Relaxed point defects in InNbO3 (R-3)

Each is one defect in a periodic cell, named by the atoms that it adds and removes. Nearby atoms may have rearranged, and its site needn't be the most stable one. Unless it was free, the lattice is the bulk crystal's, which may come from another functional.

In in place of one O atom (In13Nb12O35, charge -1), loosely relaxed in r2SCAN+rVV10:
60
Lattice="5.2734 -9.1338 0 -2.6367 -7.6115 6.9787 -7.9101 -1.5223 -6.9787" pbc="T T T"
O -4.274 -7.754 -5.951
O -6.983 -3.156 -5.931
In -2.548 -10.595 -4.746
In -5.197 -6.197 -4.514
In -7.459 -5.236 -2.73
In -5.188 -8.939 -2.556
In -0.12 -9.145 -2.517
In -2.626 -4.627 -2.487
In -3.537 -11.798 -2.395
O -3.613 -15.439 -1.193
O -6.181 -10.497 -1.219
O 1.629 -6.21 -1.153
O -1.034 -1.694 -1.175
O -6.061 -13.616 -1.105
O -1.249 -10.943 -1.066
O -8.633 -9.166 -1.122
O 1.888 -9.117 -1.119
O -6.282 -7.372 -1.103
O -5.976 -4.616 -1.073
O -0.685 -4.556 -1.094
O -3.681 -2.853 -1.123
O -3.345 -9.123 -1.031
O -0.961 -7.469 -1.041
O -3.659 -6.25 -1.024
Nb 2.655 -7.546 -0.204
Nb -5.25 -15.055 -0.053
Nb -0.056 -12.198 -0.117
Nb -5.294 -11.976 -0.094
Nb -7.978 -7.726 -0.095
Nb -2.65 -7.624 -0.072
Nb 0.045 -2.94 -0.124
Nb -7.677 -10.78 0.052
Nb 2.597 -10.62 0.094
Nb -5.324 -6.119 0.236
Nb -0.02 -6.021 0.155
Nb -2.687 -10.658 0.41
O -4.354 -16.592 1.041
O -4.445 -13.68 0.979
O 3.404 -9.1 1.034
O 0.658 -13.659 1.149
O 0.919 -10.774 1.083
O -7.225 -9.158 1.123
O 1.033 -7.384 1.111
O -1.668 -6.171 1.147
O 0.75 -4.503 1.095
O -1.673 -2.85 1.077
O -1.723 -15.433 1.181
O -1.709 -12.103 1.217
O -4.325 -7.446 1.21
O -6.921 -12.146 1.28
O -4.394 -10.784 1.338
O -2.046 -9.024 1.287
In -2.637 -4.458 2.533
In -2.742 -13.794 2.557
In 0.101 -9.023 2.58
In -5.393 -9.076 2.654
In -0.034 -12.186 4.399
In -2.607 -7.591 4.414
O 1.647 -15.01 5.746
O -0.903 -10.494 5.852

In in place of one O atom (In13Nb12O35, charge -3), loosely relaxed in r2SCAN+rVV10:
60
Lattice="5.2734 -9.1338 0 -2.6367 -7.6115 6.9787 -7.9101 -1.5223 -6.9787" pbc="T T T"
O -4.261 -7.745 -5.928
O -6.953 -3.146 -5.903
In -2.523 -10.56 -4.757
In -5.228 -6.198 -4.556
In -7.488 -5.262 -2.816
In -3.55 -11.841 -2.464
In -5.087 -8.905 -2.467
In -0.243 -9.248 -2.401
In -2.714 -4.653 -2.431
O -5.939 -4.595 -1.308
O -3.599 -15.438 -1.197
O -6.157 -10.501 -1.232
O 1.639 -6.266 -1.153
O -6.071 -13.619 -1.1
O -1.22 -10.906 -1.054
O -8.642 -9.163 -1.104
O 1.89 -9.151 -1.072
O -6.281 -7.418 -1.116
O -0.727 -4.577 -1.087
O -1.016 -1.745 -1.133
O -1 -7.526 -0.968
O -3.65 -2.941 -1.035
O -3.329 -9.063 -0.927
O -3.618 -6.217 -0.932
Nb -5.241 -15.07 -0.101
Nb -5.233 -11.951 -0.061
Nb -7.907 -7.72 -0.101
Nb 2.671 -7.619 -0.064
Nb -7.659 -10.787 0.026
Nb -0.035 -6.107 -0.035
Nb 0.047 -2.972 0.003
Nb -0.107 -12.365 0.064
Nb 2.528 -10.708 0.06
Nb -5.371 -5.878 0.154
Nb -2.683 -10.639 0.271
Nb -2.782 -7.565 0.253
O -4.35 -16.585 1.033
O -4.446 -13.688 0.965
O 3.445 -9.121 1.043
O -1.749 -15.357 1.134
O 0.945 -10.744 1.143
O -7.218 -9.164 1.131
O 1.052 -7.388 1.129
O 0.739 -4.551 1.055
O -1.634 -2.844 1.15
O -1.755 -12.138 1.206
O -1.607 -6.224 1.22
O 0.926 -13.661 1.268
O -6.923 -12.144 1.284
O -4.409 -10.728 1.336
O -4.385 -7.425 1.295
O -2.078 -9.084 1.399
In -2.816 -13.825 2.559
In 0.069 -9.024 2.568
In -2.535 -4.492 2.596
In -5.403 -9.084 2.651
In -0.028 -12.198 4.449
In -2.65 -7.652 4.491
O 1.629 -15.011 5.779
O -0.904 -10.512 5.893

In in place of one O atom (In13Nb12O35, charge +2, atomic moments summing to 0.8 μB), loosely relaxed in r2SCAN+rVV10:
60
Lattice="5.2734 -9.1338 0 -2.6367 -7.6115 6.9787 -7.9101 -1.5223 -6.9787" pbc="T T T"
O -4.267 -7.721 -6.04
O -7.078 -3.122 -5.996
In -2.715 -10.589 -4.767
In -5.31 -6.343 -4.551
In -7.469 -5.299 -2.727
In -0.18 -9.138 -2.516
In -2.745 -4.653 -2.541
In -5.229 -9.05 -2.395
In -3.275 -11.806 -2.245
O -1.089 -1.695 -1.285
O -3.544 -15.482 -1.174
O -5.868 -13.585 -1.169
O 1.889 -9.087 -1.221
O 1.602 -6.191 -1.239
O -0.773 -4.583 -1.157
O -3.727 -2.84 -1.191
O -1.296 -10.948 -1.072
O -8.531 -9.128 -1.112
O -0.985 -7.466 -1.055
O -6.229 -10.762 -1.006
O -6.212 -7.425 -0.987
O -3.655 -6.256 -1.009
O -5.993 -4.644 -1.038
O -3.373 -9.146 -0.865
Nb 2.632 -7.521 -0.313
Nb -0.085 -2.995 -0.27
Nb -5.223 -15.173 -0.111
Nb -0.052 -12.208 -0.134
Nb -7.97 -10.643 0.042
Nb 2.566 -10.59 0.012
Nb -2.626 -7.573 -0.032
Nb -5.403 -12.162 0.133
Nb -7.886 -7.642 0.052
Nb 0.003 -6.029 0.115
Nb -5.261 -6.097 0.29
Nb -2.626 -10.588 0.498
O 3.36 -9.061 0.944
O -4.453 -13.707 1.004
O 0.902 -10.728 1.007
O 0.724 -4.476 1.009
O -1.699 -2.817 1
O -4.362 -16.593 1.066
O 0.695 -13.608 1.149
O 1.088 -7.35 1.06
O -7.033 -12.102 1.182
O -7.299 -9.174 1.206
O -1.625 -6.19 1.16
O -1.685 -15.428 1.26
O -1.637 -12.038 1.262
O -4.318 -10.93 1.327
O -1.903 -9.036 1.323
O -4.242 -7.378 1.294
In -2.566 -4.424 2.519
In -2.728 -13.732 2.643
In 0.245 -9.012 2.581
In -5.423 -9.038 2.759
In 0.046 -12.085 4.328
In -2.501 -7.56 4.329
O 1.685 -14.973 5.679
O -0.985 -10.452 5.793

In in place of one O atom (In13Nb12O35, charge -2, atomic moments summing to 0.9 μB), loosely relaxed in r2SCAN+rVV10:
60
Lattice="5.2734 -9.1338 0 -2.6367 -7.6115 6.9787 -7.9101 -1.5223 -6.9787" pbc="T T T"
O -4.257 -7.737 -5.933
O -6.965 -3.146 -5.903
In -2.535 -10.569 -4.748
In -5.221 -6.193 -4.544
In -7.496 -5.266 -2.79
In -5.09 -8.911 -2.47
In -2.69 -4.662 -2.453
In -3.515 -11.805 -2.419
In -0.23 -9.214 -2.423
O -3.587 -15.449 -1.197
O -6.15 -10.493 -1.216
O 1.639 -6.256 -1.155
O -5.977 -4.612 -1.191
O -6.056 -13.617 -1.113
O -8.642 -9.171 -1.108
O 1.896 -9.136 -1.089
O -6.262 -7.427 -1.079
O -0.719 -4.571 -1.096
O -3.67 -2.931 -1.057
O -1.024 -1.735 -1.144
O -1.223 -10.919 -1.033
O -0.997 -7.517 -0.982
O -3.31 -9.086 -0.931
O -3.644 -6.233 -0.948
Nb -5.232 -15.068 -0.112
Nb -5.241 -11.965 -0.072
Nb -7.928 -7.748 -0.081
Nb 2.677 -7.596 -0.064
Nb -0.09 -12.284 0.033
Nb -7.666 -10.806 0.017
Nb 2.555 -10.677 0.019
Nb -0.026 -6.087 -0.029
Nb 0.041 -2.972 0.008
Nb -2.745 -7.577 0.194
Nb -5.366 -5.963 0.185
Nb -2.685 -10.641 0.35
O -4.349 -16.592 1.04
O -4.436 -13.695 0.96
O 3.432 -9.119 1.043
O 0.93 -10.748 1.1
O -7.225 -9.174 1.135
O 1.053 -7.381 1.124
O 0.733 -4.543 1.064
O -1.652 -2.845 1.128
O -1.741 -15.384 1.159
O 0.829 -13.661 1.247
O -1.736 -12.143 1.221
O -1.62 -6.207 1.194
O -6.917 -12.152 1.281
O -4.381 -7.432 1.269
O -4.401 -10.761 1.358
O -2.084 -9.063 1.406
In -2.829 -13.833 2.57
In 0.107 -9.005 2.578
In -2.545 -4.486 2.567
In -5.416 -9.087 2.659
In -0.033 -12.202 4.432
In -2.642 -7.634 4.472
O 1.638 -15.012 5.779
O -0.911 -10.515 5.889

In in place of one Nb atom (In13Nb11O36, charge -4), loosely relaxed in r2SCAN+rVV10:
60
Lattice="5.2734 -9.1338 0 -2.6367 -7.6115 6.9787 -7.9101 -1.5223 -6.9787" pbc="T T T"
O -6.963 -3.15 -5.92
O -4.293 -7.842 -5.846
In -2.65 -10.665 -4.457
In -5.283 -6.091 -4.504
In -2.674 -13.741 -2.483
In -5.27 -9.104 -2.525
In 0.032 -9.142 -2.473
In -2.617 -4.559 -2.52
O -0.867 -1.548 -1.299
O -3.754 -12.18 -1.181
O -0.766 -10.848 -1.189
O -3.403 -8.987 -1.198
O -3.587 -6.203 -1.161
O -3.633 -15.398 -1.056
O -6.079 -13.721 -1.057
O -6.234 -10.803 -1.118
O -8.602 -9.089 -1.105
O 1.908 -9.145 -1.078
O -6.277 -7.441 -1.102
O -0.967 -7.39 -1.125
O 1.68 -6.262 -1.094
O -5.985 -4.548 -1.115
O -0.727 -4.51 -1.1
O -3.51 -2.97 -1.041
Nb -7.956 -10.704 -0.184
In -2.63 -10.684 -0.176
Nb -5.236 -6.046 -0.157
Nb -5.348 -15.222 -0.082
Nb 2.819 -10.799 -0.033
Nb -2.594 -7.667 0.029
Nb 2.581 -7.716 0.02
Nb 0.016 -6 0.02
Nb -0.169 -2.921 0.036
Nb -5.245 -12.143 0.131
Nb 0.017 -12.095 0.14
Nb -7.905 -7.61 0.18
O -1.636 -15.364 1.13
O -4.622 -13.725 1.139
O 0.735 -13.729 1.081
O -1.645 -12.115 1.124
O -7.013 -12.038 1.065
O -4.397 -10.767 1.141
O -7.196 -9.156 1.106
O 3.396 -9.177 1.101
O -1.839 -9.077 1.08
O 0.942 -7.457 1.124
O -4.278 -7.408 1.079
O -1.67 -6.187 1.099
O 0.748 -4.569 1.093
O -4.32 -16.597 1.153
O 0.99 -10.802 1.165
O -1.719 -2.983 1.341
In -2.627 -13.667 2.53
In -0.017 -9.144 2.527
In -5.256 -9.044 2.495
In -2.718 -4.634 2.57
In -2.557 -7.55 4.371
In -0.015 -12.235 4.454
O -0.972 -10.512 5.808
O 1.64 -15.097 5.851

In in place of one Nb atom (In13Nb11O36, charge -2), loosely relaxed in r2SCAN+rVV10:
60
Lattice="5.2734 -9.1338 0 -2.6367 -7.6115 6.9787 -7.9101 -1.5223 -6.9787" pbc="T T T"
O -6.962 -3.184 -5.892
O -4.317 -7.821 -5.847
In -2.654 -10.628 -4.473
In -5.27 -6.085 -4.44
In -5.279 -9.128 -2.569
In 0.006 -9.132 -2.576
In -2.613 -13.718 -2.547
In -2.678 -4.597 -2.5
O -3.629 -12.144 -1.169
O -0.861 -10.788 -1.163
O -3.407 -9.075 -1.17
O -3.643 -15.368 -1.127
O -6.039 -13.735 -1.06
O -6.291 -10.831 -1.143
O 1.919 -9.172 -1.103
O -8.614 -9.128 -1.121
O -6.227 -7.442 -1.128
O -0.952 -7.4 -1.127
O -3.614 -6.224 -1.087
O 1.656 -6.248 -1.122
O -5.954 -4.597 -1.113
O -0.691 -4.567 -1.13
O -1 -1.665 -1.128
O -3.554 -2.931 -1.041
Nb -7.9 -7.589 -0.171
Nb 2.63 -7.63 -0.17
Nb 0.004 -3.025 -0.188
Nb -0.066 -12.168 -0.128
Nb -5.234 -12.142 -0.143
Nb -2.618 -7.683 -0.143
In -2.641 -10.665 0.131
Nb -7.899 -10.65 0.147
Nb -5.293 -15.203 0.159
Nb 2.607 -10.691 0.172
Nb -5.222 -6.085 0.166
Nb -0.014 -6.077 0.159
O -4.28 -16.588 1.104
O -1.67 -15.385 1.098
O -4.589 -13.694 1.126
O 0.759 -13.714 1.121
O -6.998 -12.059 1.089
O -4.49 -10.84 1.146
O -7.201 -9.111 1.095
O 3.338 -9.119 1.099
O -1.864 -8.98 1.145
O -4.283 -7.479 1.128
O 0.984 -7.441 1.115
O -1.68 -6.176 1.104
O 0.734 -4.526 1.079
O -1.612 -2.874 1.136
O -1.549 -12.144 1.179
O 0.963 -10.816 1.153
In -2.613 -13.656 2.527
In -5.251 -9.179 2.526
In -0.064 -9.121 2.538
In -2.628 -4.551 2.534
In 0.037 -12.178 4.443
In -2.64 -7.617 4.43
O -0.973 -10.451 5.82
O 1.67 -15.067 5.855
